Relaxed structures from a DFT study of OH adsorbed on hydroxylated monoclinic HfO2(-111), with 2.3 terminal OH, 2.3 bridging OH and 2.3 H2O per nm²

They can include metastable forms and reference structures, such as a clean host or a free molecule. Learned potentials proposed many of the starting structures, and made any amorphous part.

A slab (H25Hf36O85, net moment 1 μB), relaxed in r2SCAN+rVV10 with the first 54 atoms held:
146
Lattice="11.8704 0 0 -4.9449 11.0328 0 0 0 28" pbc="T T F"
H 5.781 0.335 5.001
H 0.175 4.016 5.002
H 6.436 7.677 5
H 2.74 1.61 5.149
H 3.403 8.965 5.148
O 3.085 2.509 5.249
H 2.27 3.106 5.204
H 9.008 5.277 5.155
O -2.521 6.178 5.25
H 8.532 6.772 5.204
O 3.746 9.864 5.249
H 2.93 10.46 5.204
O 6.57 0.337 5.549
O 0.965 4.016 5.55
O 7.226 7.679 5.548
H 7.351 2.435 5.778
H 1.745 6.111 5.779
H -3.86 9.795 5.774
O 7.866 3.129 6.224
O 2.26 6.805 6.224
O -3.345 10.486 6.223
O 10.631 0.476 6.784
O 5.026 4.154 6.785
O -0.58 7.831 6.784
O 4.208 0.469 6.934
O -1.397 4.146 6.936
O 4.867 7.824 6.936
Hf 9.511 2.274 7.338
Hf 3.906 5.952 7.338
Hf -1.699 9.63 7.337
Hf 3.778 2.548 7.42
Hf -1.828 6.225 7.42
Hf 4.438 9.903 7.42
O 8.237 0.675 7.487
O 2.632 4.353 7.487
O -2.974 8.031 7.483
Hf 6.253 0.118 7.598
O 1.75 1.951 7.561
Hf 0.649 3.796 7.598
O 8.016 5.628 7.565
Hf 6.913 7.473 7.598
O 2.41 9.307 7.561
Hf 0.501 0.396 7.899
Hf 6.766 4.074 7.9
Hf 1.161 7.751 7.899
O 5.815 2.093 8.199
O 0.21 5.771 8.199
O 6.476 9.449 8.198
O -0.583 2.231 8.48
O 5.682 5.909 8.48
O 0.077 9.586 8.479
O 8.479 3.11 8.806
O 2.873 6.789 8.806
O -2.731 10.466 8.805
O 3.738 2.849 9.457
O -1.867 6.517 9.457
O 4.399 10.203 9.46
O 6.621 0.159 9.84
O 1.008 3.839 9.845
O 7.28 7.513 9.835
O 0.203 0.295 10.025
O 6.471 3.968 10.022
O 0.868 7.65 10.021
Hf 5.459 1.995 10.358
Hf -0.142 5.67 10.359
Hf 6.127 9.346 10.351
O 4.206 0.413 10.6
O -1.399 4.091 10.63
Hf 6.001 5.965 10.613
O 4.867 7.767 10.598
Hf 0.395 9.648 10.616
Hf -0.268 2.296 10.654
O 9.642 1.679 10.818
Hf 8.513 3.479 10.817
O 4.041 5.36 10.811
Hf 2.906 7.162 10.807
O -1.564 9.041 10.808
Hf -2.703 10.846 10.805
Hf 8.394 0.099 11.039
Hf 2.785 3.778 11.036
Hf -2.815 7.46 11.028
O 1.771 1.809 11.394
O 8.041 5.475 11.397
O 2.435 9.161 11.402
O 7.229 1.938 11.571
O 1.626 5.616 11.572
O -3.979 9.298 11.564
O 4.506 2.919 11.936
O -1.082 6.616 11.932
O 5.179 10.266 11.937
O 6.014 6.317 12.622
O 0.418 10.004 12.63
O -0.271 2.601 12.675
O 3.23 7.213 12.937
O -2.376 10.89 12.932
O 8.838 3.53 12.988
O 8.064 0.007 13.196
O 2.432 3.681 13.184
O -3.174 7.37 13.157
Hf 1.463 1.697 13.522
Hf 7.741 5.383 13.516
Hf 2.142 9.055 13.521
Hf 7.551 1.977 13.799
O 6.479 3.826 13.824
Hf 1.988 5.646 13.8
Hf -3.601 9.313 13.792
O 0.248 0.107 13.903
O 5.604 1.412 13.894
O 0.004 5.11 13.923
O 0.905 7.505 13.853
O 6.276 8.734 13.884
Hf 4.454 3.226 13.971
Hf -1.134 6.931 13.959
Hf 5.159 10.493 13.964
Hf 4.987 7.146 14.096
Hf -0.62 10.86 14.094
Hf -1.283 3.571 14.198
O 9.656 1.549 14.446
O 4.028 5.293 14.482
O -1.574 8.988 14.483
O 3.228 1.617 14.624
O -2.389 5.386 14.594
O 3.887 8.949 14.637
O 0.491 2.656 15.179
O 6.651 6.321 15.19
O 1.048 10.009 15.194
H 1.003 3.35 15.628
H 7.17 7.028 15.618
H 1.567 10.684 15.662
O 7.282 1.796 15.837
O -3.948 8.958 15.83
O 1.677 5.413 15.851
O 9.838 3.033 16.131
O 5.154 3.246 16.135
O -0.445 6.955 16.145
H 5.988 2.66 16.162
H 0.356 6.347 16.197
H -0.084 7.847 16.248
H 6.624 9.862 16.193
O 5.841 10.504 16.166
H 11.211 0.334 16.252
H 8.078 2.033 16.334
H 5.485 4.147 16.259
H 2.47 5.419 16.394
H -3.165 8.947 16.388
H 10.544 2.566 16.599

A slab (H25Hf36O85, net moment 1 μB), relaxed in r2SCAN+rVV10 with the first 54 atoms held:
146
Lattice="11.8704 0 0 -4.9449 11.0328 0 0 0 28" pbc="T T F"
H 5.781 0.335 5.001
H 0.175 4.016 5.002
H 6.436 7.677 5
H 2.74 1.61 5.149
H 3.403 8.965 5.148
O 3.085 2.509 5.249
H 2.27 3.106 5.204
H 9.008 5.277 5.155
O -2.521 6.178 5.25
H 8.532 6.772 5.204
O 3.746 9.864 5.249
H 2.93 10.46 5.204
O 6.57 0.337 5.549
O 0.965 4.016 5.55
O 7.226 7.679 5.548
H 7.351 2.435 5.778
H 1.745 6.111 5.779
H -3.86 9.795 5.774
O 7.866 3.129 6.224
O 2.26 6.805 6.224
O -3.345 10.486 6.223
O 10.631 0.476 6.784
O 5.026 4.154 6.785
O -0.58 7.831 6.784
O 4.208 0.469 6.934
O -1.397 4.146 6.936
O 4.867 7.824 6.936
Hf 9.511 2.274 7.338
Hf 3.906 5.952 7.338
Hf -1.699 9.63 7.337
Hf 3.778 2.548 7.42
Hf -1.828 6.225 7.42
Hf 4.438 9.903 7.42
O 8.237 0.675 7.487
O 2.632 4.353 7.487
O -2.974 8.031 7.483
Hf 6.253 0.118 7.598
O 1.75 1.951 7.561
Hf 0.649 3.796 7.598
O 8.016 5.628 7.565
Hf 6.913 7.473 7.598
O 2.41 9.307 7.561
Hf 0.501 0.396 7.899
Hf 6.766 4.074 7.9
Hf 1.161 7.751 7.899
O 5.815 2.093 8.199
O 0.21 5.771 8.199
O 6.476 9.449 8.198
O -0.583 2.231 8.48
O 5.682 5.909 8.48
O 0.077 9.586 8.479
O 8.479 3.11 8.806
O 2.873 6.789 8.806
O -2.731 10.466 8.805
O 3.746 2.861 9.462
O -1.864 6.529 9.451
O 4.401 10.206 9.454
O 6.623 0.168 9.837
O 7.281 7.516 9.83
O 1.011 3.837 9.85
O 0.201 0.301 10.027
O 6.471 3.968 10.024
O 0.861 7.649 10.018
Hf 5.459 1.995 10.348
Hf 6.133 9.343 10.345
Hf -0.14 5.674 10.357
O 4.2 0.416 10.56
O -1.397 4.088 10.604
Hf 6 5.969 10.614
O 4.865 7.763 10.583
Hf 0.392 9.653 10.612
Hf -0.274 2.3 10.678
O 9.64 1.679 10.838
Hf 8.526 3.495 10.814
O 4.049 5.35 10.83
Hf 2.905 7.157 10.805
O -1.555 9.047 10.835
Hf -2.706 10.856 10.806
Hf 8.395 0.088 11.027
Hf 2.779 3.777 11.044
Hf -2.815 7.467 11.024
O 1.764 1.821 11.392
O 8.041 5.488 11.382
O 2.429 9.154 11.379
O 7.237 1.947 11.569
O 1.627 5.616 11.564
O -3.978 9.307 11.552
O -1.107 6.581 11.926
O 5.163 10.239 11.925
O 4.509 2.865 11.962
O 6.031 6.345 12.622
O 0.45 10.109 12.614
O -0.283 2.612 12.713
O 3.247 7.212 12.932
O -2.358 10.919 12.93
O 8.873 3.588 12.993
O -3.173 7.399 13.149
O 2.439 3.697 13.184
O 3.094 11.02 13.178
Hf 1.467 1.708 13.521
Hf 7.764 5.402 13.5
Hf 2.15 9.058 13.497
Hf 7.601 1.996 13.719
O 0.875 7.528 13.693
O 0.233 0.105 13.816
O 6.497 3.832 13.778
Hf 1.996 5.667 13.803
Hf -3.603 9.341 13.795
Hf -1.128 6.971 13.947
O 6.284 8.731 13.923
Hf 5.148 10.495 13.945
Hf 4.481 3.238 13.97
O 0.025 5.145 14.013
O 5.687 1.435 14.117
Hf 4.991 7.151 14.1
Hf -0.603 10.881 14.097
Hf -1.271 3.62 14.323
O 9.679 1.556 14.36
O 4.057 5.272 14.46
O -1.563 9.027 14.459
O 3.249 1.637 14.628
O -2.396 5.458 14.61
O 3.879 8.948 14.626
O 0.487 2.598 15.148
O 6.637 6.281 15.212
O 1.02 9.915 15.199
H 7.158 6.965 15.665
H 1.572 10.498 15.735
O 7.902 1.966 15.772
O 1.823 5.903 15.841
O -3.914 9.132 15.846
H 0.845 2.921 15.978
H 5.63 4.327 16.148
O -0.412 7.127 16.105
O 5.783 10.588 16.136
H 8.67 2.479 16.162
H 6.057 2.849 16.235
O 5.271 3.424 16.168
H 0.46 6.612 16.175
H -0.141 8.056 16.154
H 6.635 10.053 16.194
H 10.969 0.474 16.319
O 10.029 3.425 16.293
H 2.588 5.796 16.407
H -3.125 9.129 16.394
H 9.767 4.273 16.665

A slab (H25Hf36O85, net moment 1 μB), relaxed in r2SCAN+rVV10 with the first 54 atoms held:
146
Lattice="11.8704 0 0 -4.9449 11.0328 0 0 0 28" pbc="T T F"
H 5.781 0.335 5.001
H 0.175 4.016 5.002
H 6.436 7.677 5
H 2.74 1.61 5.149
H 3.403 8.965 5.148
O 3.085 2.509 5.249
H 2.27 3.106 5.204
H 9.008 5.277 5.155
O -2.521 6.178 5.25
H 8.532 6.772 5.204
O 3.746 9.864 5.249
H 2.93 10.46 5.204
O 6.57 0.337 5.549
O 0.965 4.016 5.55
O 7.226 7.679 5.548
H 7.351 2.435 5.778
H 1.745 6.111 5.779
H -3.86 9.795 5.774
O 7.866 3.129 6.224
O 2.26 6.805 6.224
O -3.345 10.486 6.223
O 10.631 0.476 6.784
O 5.026 4.154 6.785
O -0.58 7.831 6.784
O 4.208 0.469 6.934
O -1.397 4.146 6.936
O 4.867 7.824 6.936
Hf 9.511 2.274 7.338
Hf 3.906 5.952 7.338
Hf -1.699 9.63 7.337
Hf 3.778 2.548 7.42
Hf -1.828 6.225 7.42
Hf 4.438 9.903 7.42
O 8.237 0.675 7.487
O 2.632 4.353 7.487
O -2.974 8.031 7.483
Hf 6.253 0.118 7.598
O 1.75 1.951 7.561
Hf 0.649 3.796 7.598
O 8.016 5.628 7.565
Hf 6.913 7.473 7.598
O 2.41 9.307 7.561
Hf 0.501 0.396 7.899
Hf 6.766 4.074 7.9
Hf 1.161 7.751 7.899
O 5.815 2.093 8.199
O 0.21 5.771 8.199
O 6.476 9.449 8.198
O -0.583 2.231 8.48
O 5.682 5.909 8.48
O 0.077 9.586 8.479
O 8.479 3.11 8.806
O 2.873 6.789 8.806
O -2.731 10.466 8.805
O 3.741 2.851 9.454
O -1.859 6.54 9.462
O 4.402 10.206 9.451
O 6.62 0.161 9.83
O 1.018 3.846 9.837
O 7.277 7.515 9.85
O 0.201 0.293 10.018
O 6.466 3.978 10.027
O 0.866 7.646 10.024
Hf 5.473 1.988 10.345
Hf -0.146 5.673 10.348
Hf 6.125 9.352 10.357
O 4.205 0.408 10.582
Hf -0.268 2.298 10.612
O -1.405 4.094 10.56
O 4.868 7.766 10.603
Hf 0.395 9.646 10.614
Hf 5.991 5.979 10.679
O 9.656 1.692 10.837
Hf 8.504 3.501 10.806
O 4.035 5.357 10.838
Hf 2.921 7.173 10.814
O -1.556 9.028 10.831
Hf -2.7 10.835 10.805
Hf 8.395 0.111 11.024
Hf 2.79 3.766 11.027
Hf -2.826 7.455 11.044
O 1.769 1.799 11.379
O 8.03 5.499 11.392
O 2.436 9.166 11.382
O 7.233 1.951 11.552
O 1.631 5.625 11.57
O -3.978 9.294 11.564
O 4.503 2.883 11.925
O 5.157 10.255 11.927
O -1.096 6.542 11.963
O -0.209 2.758 12.614
O 0.426 10.024 12.622
O 5.986 6.295 12.713
O 8.852 3.566 12.93
O -2.357 10.892 12.931
O 3.269 7.267 12.993
O 8.037 0.044 13.15
O 2.434 3.665 13.177
O -3.166 7.376 13.184
Hf 1.49 1.704 13.496
Hf 7.733 5.386 13.521
Hf 2.16 9.08 13.5
O 0.213 0.175 13.683
Hf 1.997 5.674 13.719
Hf 7.607 1.987 13.795
O 6.499 3.783 13.814
O 0.893 7.51 13.78
Hf -3.608 9.348 13.802
O 5.625 1.376 13.926
Hf 4.488 3.14 13.944
Hf 5.138 10.649 13.947
Hf -1.124 6.916 13.97
O 6.293 8.825 14.022
Hf -1.262 3.527 14.096
O 0.083 5.113 14.121
Hf -0.614 10.83 14.101
Hf 4.996 7.299 14.323
O 4.075 5.234 14.357
O 9.648 1.673 14.458
O -1.546 8.948 14.458
O 3.22 1.595 14.625
O -2.356 5.315 14.628
O 3.87 9.136 14.612
O 6.752 6.274 15.148
O 0.36 2.558 15.199
O 1.032 9.959 15.214
H 0.911 3.14 15.736
H 1.553 10.642 15.667
O 7.298 1.783 15.846
O 2.305 5.638 15.771
O -3.764 9.627 15.835
H 7.098 6.578 15.989
H 11.063 0.717 16.148
O 5.122 3.238 16.135
H 0.022 8.011 16.144
O 5.857 10.817 16.103
H 5.976 2.706 16.194
H 3.074 6.151 16.162
H 0.444 6.532 16.241
O -0.339 7.109 16.169
H 6.736 10.313 16.172
H 5.359 4.158 16.316
O 4.428 7.102 16.293
H 8.088 1.78 16.393
H -3.007 9.49 16.406
H 4.163 7.949 16.665
